Relaxed point defects in Bi2Sn3Se6 (R-3m)

Each is one defect in a periodic cell, named by the atoms that it adds and removes. Nearby atoms may have rearranged, and its site needn't be the most stable one. Unless it was free, the lattice is the bulk crystal's, which may come from another functional.

One interstitial H atom (Bi14HSe42Sn21, charge +1), loosely relaxed in r2SCAN+rVV10:
78
Lattice="-8.3804 -7.2577 0 2.0951 -10.8865 0 -4.1902 -2.4192 20.1505" pbc="T T T"
Sn -4.195 -14.535 0.024
Sn -6.291 -10.902 0.021
Sn -2.085 -10.898 0.01
Sn -4.193 -7.275 0.007
Sn -0.004 -7.273 0.007
Sn -2.09 -3.649 0.013
Sn -0.005 -0.015 0.007
Se -6.265 -15.729 1.738
Se -4.179 -12.106 1.744
Se 0.012 -12.104 1.737
Se -2.091 -8.474 1.749
Se -6.293 -8.496 1.764
Se -4.186 -4.858 1.754
Se 0.007 -4.851 1.752
Sn -6.273 -13.316 3.522
Sn -2.102 -13.316 3.525
Sn -8.358 -9.678 3.502
Sn -4.178 -9.683 3.531
Sn 0.004 -9.688 3.529
Sn -6.279 -6.053 3.537
Sn -2.099 -6.064 3.521
Se -4.175 -14.524 5.236
Se -6.282 -10.897 5.237
Se -2.079 -10.892 5.24
Se -8.375 -7.272 5.236
Se -4.184 -7.262 5.245
Se 0.006 -7.267 5.236
Se -2.112 -3.646 5.274
Bi -4.098 -4.8 7.146
Bi -6.302 -15.724 7.161
Bi -8.35 -12.106 7.184
Bi -4.176 -12.108 7.176
Bi 0.017 -12.083 7.183
Bi -6.286 -8.493 7.165
Bi -2.101 -8.472 7.177
Se -8.375 -16.919 8.709
Se -6.27 -13.308 8.701
Se -2.073 -13.292 8.7
Se -8.373 -9.676 8.706
Se -4.184 -9.683 8.696
Se -6.288 -6.049 8.654
Se -2.069 -6.042 8.7
H -7.443 -6.73 10.281
Se -4.198 -14.533 11.443
Se -6.3 -10.898 11.442
Se -4.175 -7.316 11.436
Se -8.372 -14.523 11.452
Se -2.133 -10.931 11.451
Se -8.311 -7.259 11.463
Se -2.139 -3.678 11.451
Bi -6.276 -15.665 13.008
Bi -8.408 -12.102 12.98
Bi -4.255 -12.106 12.963
Bi -6.203 -8.521 13.02
Bi -2.07 -8.493 12.978
Bi -4.222 -4.911 12.961
Bi -10.697 -8.6 13.052
Se -2.062 -13.315 14.839
Se -8.375 -16.964 14.894
Se -10.478 -13.325 14.897
Se -6.283 -13.316 14.902
Se -8.384 -9.684 14.9
Se -4.179 -9.69 14.903
Se -6.283 -6.057 14.913
Sn -8.408 -14.549 16.621
Sn -6.309 -10.892 16.648
Sn -8.386 -7.29 16.615
Sn -4.202 -7.273 16.637
Sn -4.234 -14.556 16.699
Sn -10.447 -10.919 16.659
Sn -2.081 -10.89 16.674
Se -10.46 -15.745 18.394
Se -6.249 -15.715 18.373
Se -8.383 -12.109 18.396
Se -4.185 -12.106 18.4
Se -10.469 -8.47 18.386
Se -6.29 -8.485 18.399
Se -4.196 -4.854 18.401

One interstitial H atom (Bi14HSe42Sn21, charge -1), relaxed in r2SCAN+rVV10:
78
Lattice="-8.3804 -7.2577 0 2.0951 -10.8865 0 -4.1902 -2.4192 20.1505" pbc="T T T"
Sn -4.182 -14.529 0.004
Sn -6.294 -10.89 0.008
Sn -2.086 -10.891 0.015
Sn 2.072 -10.892 0
Sn -4.196 -7.254 0.009
Sn 0.005 -7.24 0.001
Sn -2.1 -3.629 0.034
Se -6.28 -15.714 1.726
Se -4.188 -12.094 1.711
Se 0.023 -12.074 1.701
Se -6.278 -8.456 1.703
Se -2.08 -8.466 1.723
Se -4.208 -4.834 1.708
Se 0.007 -4.849 1.722
Sn -4.194 -9.665 3.449
Sn -2.176 -13.36 3.529
Sn -6.298 -13.321 3.538
Sn 0.032 -9.657 3.539
Sn -8.393 -9.578 3.541
Sn -2.004 -6.075 3.53
Sn -6.313 -6.026 3.536
Se -4.192 -14.526 5.208
Se -6.269 -10.875 5.168
Se -2.102 -10.863 5.162
Se -4.209 -7.26 5.175
Se -8.385 -7.225 5.225
Se 0.027 -7.248 5.207
Se -2.09 -3.61 5.174
Bi -4.189 -12.072 7.102
Bi -0.044 -12.087 7.108
Bi -8.378 -12.046 7.107
Bi -6.275 -8.454 7.104
Bi -2.098 -8.467 7.092
Bi -4.163 -4.852 7.106
Bi -6.282 -15.71 8.072
Se -2.118 -13.327 8.64
Se -4.175 -9.674 8.609
Se -8.407 -9.619 8.632
Se -2.053 -6.027 8.634
Se -6.288 -12.942 8.737
Se -0.303 -9.823 8.742
Se -5.974 -6.204 8.75
H -6.299 -15.726 9.884
Se -2.095 -3.645 11.436
Se -8.409 -14.514 11.476
Se -4.161 -14.515 11.475
Se -6.28 -10.859 11.491
Se -2.135 -10.927 11.488
Se -8.381 -7.308 11.47
Se -4.145 -7.303 11.484
Bi -6.29 -15.737 12.973
Bi -8.391 -12.092 12.99
Bi -4.199 -12.108 13.019
Bi -10.484 -8.491 12.984
Bi -6.283 -8.475 13.006
Bi -2.096 -8.488 13.014
Bi -4.176 -4.851 12.985
Se -8.356 -16.948 14.908
Se -10.462 -13.306 14.908
Se -6.3 -13.324 14.908
Se -2.088 -13.315 14.903
Se -8.376 -9.675 14.909
Se -4.187 -9.68 14.924
Se -6.281 -6.033 14.901
Sn -8.379 -14.526 16.647
Sn -4.194 -14.527 16.639
Sn -2.093 -10.894 16.65
Sn -8.381 -7.263 16.639
Sn -4.201 -7.264 16.644
Sn -10.477 -10.899 16.655
Sn -6.295 -10.895 16.65
Se -10.484 -15.723 18.375
Se -6.278 -15.721 18.388
Se -8.384 -12.099 18.381
Se -4.188 -12.097 18.378
Se -10.455 -8.458 18.379
Se -6.273 -8.466 18.381
Se -4.187 -4.831 18.388

As in place of one Se atom (AsBi14Se41Sn21, charge +1), relaxed in r2SCAN+rVV10:
77
Lattice="-8.3804 -7.2577 0 2.0951 -10.8865 0 -4.1902 -2.4192 20.1505" pbc="T T T"
Sn -6.274 -10.865 0.025
Sn -2.073 -10.898 0.01
Sn -4.174 -7.272 0.04
Sn -2.098 -3.648 0.03
Sn 0.011 -7.249 0.064
Se -4.168 -12.082 1.739
Se 0.024 -12.096 1.719
Se -6.269 -8.468 1.689
Se -2.102 -8.441 1.715
Se -0.019 -4.851 1.672
Se -4.133 -4.841 1.665
Se -6.267 -15.705 1.775
Sn -6.282 -13.336 3.487
Sn -2.099 -13.315 3.501
Sn -4.192 -9.696 3.509
Sn -2.082 -6.06 3.49
Sn 0.074 -9.718 3.562
Sn -8.36 -9.608 3.612
Sn -6.357 -6.088 3.586
Se -4.159 -14.5 5.172
Se -6.261 -10.866 5.242
Se -2.056 -10.895 5.18
Se 0.046 -7.268 5.198
As -8.328 -7.23 5.175
Se -4.181 -7.233 5.215
Se -2.075 -3.598 5.199
Bi -6.274 -15.772 7.115
Bi 0.064 -12.067 7.132
Bi -6.323 -8.429 7.117
Bi -8.344 -12.09 7.169
Bi -4.165 -12.061 7.187
Bi -2.102 -8.474 7.152
Bi -4.167 -4.825 7.189
Se -8.356 -16.891 8.67
Se -2.08 -13.272 8.676
Se -6.251 -13.248 8.667
Se -8.35 -9.658 8.672
Se -4.128 -9.648 8.684
Se -2.06 -6.053 8.686
Se -6.264 -6.018 8.691
Se -4.223 -7.28 11.447
Se -8.409 -14.555 11.471
Se -4.246 -14.525 11.471
Se -6.308 -10.909 11.455
Se -2.136 -10.92 11.465
Se -8.419 -7.25 11.465
Se -2.135 -3.634 11.459
Bi -6.306 -15.731 13.011
Bi -8.395 -12.089 12.974
Bi -4.216 -12.11 12.995
Bi -10.501 -8.478 12.993
Bi -6.303 -8.458 12.969
Bi -2.114 -8.483 12.987
Bi -4.215 -4.841 12.988
Se -8.425 -16.924 14.928
Se -6.332 -13.291 14.949
Se -2.123 -13.316 14.904
Se -8.404 -9.705 14.935
Se -6.293 -6.07 14.912
Se -10.517 -13.326 14.962
Se -4.229 -9.675 14.975
Sn -4.18 -14.509 16.649
Sn -10.475 -10.897 16.637
Sn -8.386 -14.527 16.698
Sn -6.286 -10.899 16.67
Sn -2.088 -10.866 16.663
Sn -8.378 -7.271 16.661
Sn -4.199 -7.279 16.661
Se -10.495 -15.734 18.362
Se -6.3 -15.743 18.416
Se -8.419 -12.099 18.389
Se -4.207 -12.118 18.369
Se -10.449 -8.467 18.433
Se -6.32 -8.459 18.439
Se -4.194 -4.821 18.442
Sn -8.383 -16.972 20.148
Sn -4.21 -2.455 20.142

As in place of one Se atom (AsBi14Se41Sn21, charge -1), relaxed in r2SCAN+rVV10:
77
Lattice="-8.3804 -7.2577 0 2.0951 -10.8865 0 -4.1902 -2.4192 20.1505" pbc="T T T"
Se -6.294 -15.724 1.788
Se -4.19 -12.101 1.78
Se -0.005 -12.093 1.786
Se -6.288 -8.466 1.782
Se -2.096 -8.472 1.783
Se -4.186 -4.828 1.781
Se -0.002 -4.827 1.779
Sn -6.283 -13.298 3.526
Sn -2.091 -13.296 3.521
Sn -8.378 -9.667 3.522
Sn -4.185 -9.668 3.525
Sn 0.003 -9.667 3.528
Sn -6.284 -6.04 3.525
Sn -2.093 -6.04 3.53
Se -4.198 -14.51 5.275
Se -6.285 -10.877 5.273
Se -2.1 -10.878 5.276
Se -4.191 -7.253 5.27
Se -0.004 -7.254 5.277
Se -8.379 -7.246 5.27
Se -2.094 -3.626 5.272
Bi -6.278 -15.713 7.191
Bi -8.376 -12.089 7.186
Bi -4.186 -12.082 7.186
Bi 0.002 -12.084 7.19
Bi -6.281 -8.457 7.188
Bi -2.09 -8.457 7.187
Bi -4.177 -4.826 7.184
Se -8.383 -16.917 8.728
Se -6.281 -13.29 8.724
Se -2.088 -13.287 8.722
Se -8.377 -9.663 8.722
Se -4.196 -9.657 8.722
Se -6.274 -6.027 8.72
Se -2.09 -6.03 8.72
As -8.39 -7.268 11.273
Se -8.406 -14.548 11.449
Se -4.181 -14.523 11.447
Se -6.299 -10.926 11.45
Se -4.195 -7.254 11.45
Se -2.079 -3.664 11.447
Se -2.124 -10.894 11.451
Bi -6.294 -15.844 12.862
Bi -10.38 -8.426 12.86
Bi -6.397 -8.421 12.861
Bi -8.373 -12.134 12.974
Bi -4.2 -12.107 12.975
Bi -2.133 -8.486 12.971
Bi -4.188 -4.831 12.969
Se -8.378 -16.936 14.915
Se -10.483 -13.316 14.917
Se -8.39 -9.678 14.907
Se -4.15 -9.697 14.949
Se -6.288 -6.052 14.921
Se -6.295 -13.275 14.952
Se -2.147 -13.337 14.954
Sn -8.362 -14.529 16.609
Sn -4.185 -14.52 16.586
Sn -10.492 -10.875 16.608
Sn -6.291 -10.904 16.59
Sn -2.116 -10.888 16.59
Sn -8.388 -7.262 16.613
Sn -4.208 -7.282 16.602
Se -10.488 -15.722 18.421
Se -6.317 -15.738 18.432
Se -8.383 -12.089 18.418
Se -4.196 -12.089 18.425
Se -10.466 -8.486 18.433
Se -6.29 -8.45 18.434
Se -4.186 -4.833 18.42
Sn -8.382 -16.931 20.141
Sn -10.481 -13.302 20.135
Sn -6.287 -13.298 20.145
Sn -2.096 -13.304 20.138
Sn -8.381 -9.673 20.136
Sn -4.192 -9.681 20.139
Sn -6.286 -6.047 20.143

One Bi vacancy (Bi13Se42Sn21), relaxed in r2SCAN+rVV10:
76
Lattice="-2.0951 10.8865 0 -8.3804 -7.2576 0 -10.4755 -6.048 20.1522" pbc="T T T"
Sn -6.28 -3.64 0.044
Sn -8.389 -0.001 0.043
Sn -4.204 -0.008 0.04
Sn -10.477 3.625 0.039
Sn -6.29 3.622 0.043
Sn -2.099 3.628 0.031
Sn -4.198 7.264 0.044
Se -8.377 -4.898 1.666
Se -10.442 -1.184 1.673
Se -6.272 -1.218 1.672
Se -2.104 -1.229 1.672
Se -8.389 2.415 1.668
Se -4.234 2.436 1.665
Se -6.303 6.061 1.678
Sn -10.41 -6.041 3.575
Sn -8.43 -2.363 3.57
Sn -4.194 -2.419 3.558
Sn -10.473 1.215 3.582
Sn -6.289 1.215 3.583
Sn -8.386 4.831 3.59
Sn -4.226 4.773 3.58
Se -10.486 -3.632 5.108
Se -8.412 -0.061 5.14
Se -6.29 -3.646 5.152
Se -12.567 0.01 5.155
Se -4.221 -0.002 5.159
Se -6.232 3.612 5.154
Se -10.517 3.672 5.151
Bi -12.643 -4.898 7.267
Bi -8.304 -4.865 7.268
Bi -10.5 -1.13 7.264
Bi -6.28 -1.081 7.259
Bi -12.471 2.345 7.258
Bi -6.407 5.997 7.254
Se -10.421 -6.082 8.71
Se -12.631 -2.46 8.703
Se -8.398 -2.36 8.71
Se -14.677 1.205 8.673
Se -10.499 1.168 8.683
Se -6.261 1.215 8.679
Se -8.407 4.857 8.668
Se -12.543 -7.267 11.462
Se -14.662 -3.623 11.466
Se -10.461 -3.627 11.462
Se -6.275 -3.613 11.465
Se -12.572 0 11.465
Se -8.362 0.015 11.461
Se -10.458 3.627 11.466
Bi -14.658 -8.475 12.984
Bi -12.571 -4.844 12.99
Bi -8.373 -4.834 12.983
Bi -14.65 -1.206 13.002
Bi -10.476 -1.207 12.99
Bi -12.569 2.42 12.989
Bi -8.37 2.414 12.992
Se -14.64 -6.036 14.936
Se -10.46 -6.045 14.936
Se -16.753 -2.416 14.948
Se -12.558 -2.417 14.902
Se -8.366 -2.412 14.928
Se -14.659 1.213 14.945
Se -10.46 1.201 14.94
Sn -16.769 -7.261 16.668
Sn -12.571 -7.26 16.668
Sn -14.668 -3.635 16.68
Sn -10.477 -3.635 16.678
Sn -16.765 -0.01 16.666
Sn -12.571 -0.012 16.684
Sn -10.478 3.623 16.672
Se -14.657 -8.466 18.405
Se -16.734 -4.823 18.373
Se -12.557 -4.837 18.39
Se -18.882 -1.209 18.37
Se -14.663 -1.213 18.384
Se -10.467 -1.206 18.38
Se -12.563 2.391 18.372
